Relaxed structures: I4/mmm In(110) on P4/nmm HfSiS(001)

9 cells of In(110) on 8 of HfSiS(001), with [1-1-1] along [110]; the film is strained by +0.2% and −0.7% in the plane and +0.9% along its normal. The learned potential PET-MAD placed the film on the substrate, for up to three pairs of terminations. DFT then relaxed up to 6 Å on each side of the interface, with the rest of the substrate held and the rest of the film rigid, and the same atoms of each slab alone.

The interface (Hf32In45S32Si32), relaxed in r2SCAN+rVV10:
141
Lattice="7.0297 7.0297 0 -7.0297 7.0297 0 0 0 40.32" pbc="T T F"
S -1.758 3.517 7.011
S 1.757 3.517 7.011
S -5.273 7.032 7.011
S -1.758 7.032 7.011
S 1.757 7.032 7.011
S 5.272 7.032 7.011
S -1.758 10.547 7.011
S 1.757 10.547 7.011
Hf 0 1.759 7.986
Hf -3.515 5.274 7.986
Hf 0 5.274 7.986
Hf 3.515 5.274 7.986
Hf -3.515 8.788 7.986
Hf 0 8.788 7.986
Hf 3.515 8.788 7.986
Hf 0 12.303 7.986
Si -1.759 1.759 10.098
Si 1.756 1.758 10.098
Si -0.003 3.516 10.098
Si 3.511 3.516 10.098
Si -5.273 5.273 10.098
Si -1.759 5.273 10.098
Si 1.756 5.273 10.098
Si 5.271 5.273 10.098
Si -3.518 7.031 10.098
Si -0.003 7.031 10.098
Si 3.511 7.031 10.098
Si 7.026 7.031 10.098
Si -1.759 8.788 10.098
Si 1.756 8.788 10.098
Si -0.003 10.546 10.098
Si 3.511 10.546 10.098
Hf -1.757 3.515 12.222
Hf 1.757 3.515 12.222
Hf -5.272 7.03 12.222
Hf -1.757 7.03 12.222
Hf 1.757 7.03 12.222
Hf 5.272 7.03 12.222
Hf -1.757 10.544 12.222
Hf 1.757 10.544 12.222
S 0 1.757 13.111
S -3.515 5.272 13.111
S 0 5.272 13.111
S 3.515 5.272 13.111
S -3.515 8.787 13.111
S 0 8.787 13.111
S 3.515 8.787 13.111
S 0 12.302 13.111
S -1.757 3.515 15.044
S 1.757 3.515 15.044
S -5.272 7.03 15.044
S -1.757 7.03 15.044
S 1.757 7.03 15.044
S 5.272 7.03 15.044
S -1.757 10.544 15.044
S 1.757 10.544 15.044
Hf 0 1.757 15.933
Hf -3.515 5.272 15.933
Hf 0 5.272 15.933
Hf 3.515 5.272 15.933
Hf -3.515 8.787 15.933
Hf 0 8.787 15.933
Hf 3.515 8.787 15.933
Hf 0 12.302 15.933
Si 0 3.516 18.094
Si 3.514 3.516 18.094
Si -5.272 5.276 18.104
Si -1.756 5.273 18.094
Si 1.757 5.271 18.092
Si 5.271 5.273 18.094
Si -7.027 7.03 18.103
Si -3.518 7.03 18.104
Si -0.002 7.03 18.092
Si 3.516 7.03 18.092
Si -5.272 8.784 18.103
Si -1.756 8.787 18.095
Si 1.757 8.789 18.092
Si 5.271 8.787 18.094
Si 0 10.543 18.095
Si 3.515 10.543 18.095
Hf -1.757 3.515 20.207
Hf 1.757 3.518 20.206
Hf -5.273 7.03 20.238
Hf -1.754 7.03 20.206
Hf 1.757 7.03 20.193
Hf 5.269 7.03 20.206
Hf -1.758 10.545 20.207
Hf 1.757 10.541 20.206
S -0.013 1.771 21.234
S -3.501 5.259 21.232
S 0.006 5.278 21.225
S 3.509 5.278 21.225
S -3.502 8.801 21.233
S 0.005 8.782 21.225
S 3.51 8.782 21.225
S -0.014 12.289 21.233
In 1.747 4.382 23.771
In -0.904 7.046 23.774
In 4.41 7.042 23.772
In 1.752 9.697 23.776
In -5.283 7.046 23.93
In -2.874 4.64 24.044
In -0.66 11.66 24.049
In -0.672 2.433 24.057
In -2.867 9.457 24.052
In 1.756 7.034 25.44
In 1.749 2.313 26.497
In -0.413 4.881 26.539
In 3.916 4.876 26.542
In -2.978 7.043 26.5
In 6.479 7.043 26.498
In -0.405 9.196 26.533
In 3.909 9.204 26.538
In 1.75 11.77 26.5
In -0.599 2.361 28.972
In -2.942 4.704 28.972
In 1.745 4.704 28.972
In -5.285 7.048 28.972
In -0.599 7.048 28.972
In 4.088 7.048 28.972
In -2.942 9.391 28.972
In 1.745 9.391 28.972
In -0.599 11.734 28.972
In 1.746 2.356 31.328
In -0.598 4.699 31.328
In 4.089 4.699 31.328
In -2.941 7.042 31.328
In 1.746 7.042 31.328
In 6.432 7.042 31.328
In -0.598 9.385 31.328
In 4.089 9.385 31.328
In 1.746 11.729 31.328
In -0.597 2.36 33.685
In -2.941 4.703 33.685
In 1.746 4.703 33.685
In -5.284 7.046 33.685
In -0.597 7.046 33.685
In 4.089 7.046 33.685
In -2.941 9.389 33.685
In 1.746 9.389 33.685
In -0.597 11.733 33.685

The strained slab of I4/mmm In(110) alone (In45), relaxed in r2SCAN+rVV10:
45
Lattice="7.0297 7.0297 0 -7.0297 7.0297 0 0 0 23.04" pbc="T T F"
In -0.607 2.375 6.639
In -2.95 4.718 6.639
In 1.736 4.718 6.639
In -5.293 7.062 6.639
In -0.607 7.062 6.639
In 4.08 7.062 6.639
In -2.95 9.405 6.639
In 1.736 9.405 6.639
In -0.607 11.748 6.639
In 1.737 2.375 9.114
In -0.606 4.718 9.114
In 4.08 4.718 9.114
In -2.95 7.061 9.114
In 1.737 7.061 9.114
In 6.423 7.061 9.114
In -0.606 9.404 9.114
In 4.08 9.405 9.114
In 1.737 11.748 9.114
In -0.605 2.375 11.508
In -2.949 4.718 11.508
In 1.738 4.718 11.508
In -5.292 7.061 11.508
In -0.605 7.061 11.508
In 4.081 7.061 11.508
In -2.949 9.404 11.508
In 1.738 9.404 11.508
In -0.605 11.747 11.508
In 1.739 2.369 13.864
In -0.604 4.712 13.864
In 4.082 4.712 13.864
In -2.948 7.056 13.864
In 1.739 7.056 13.864
In 6.425 7.056 13.864
In -0.604 9.399 13.864
In 4.082 9.399 13.864
In 1.739 11.742 13.864
In -0.604 2.373 16.221
In -2.947 4.716 16.221
In 1.739 4.716 16.221
In -5.291 7.06 16.221
In -0.604 7.06 16.221
In 4.082 7.06 16.221
In -2.947 9.403 16.221
In 1.739 9.403 16.221
In -0.604 11.746 16.221
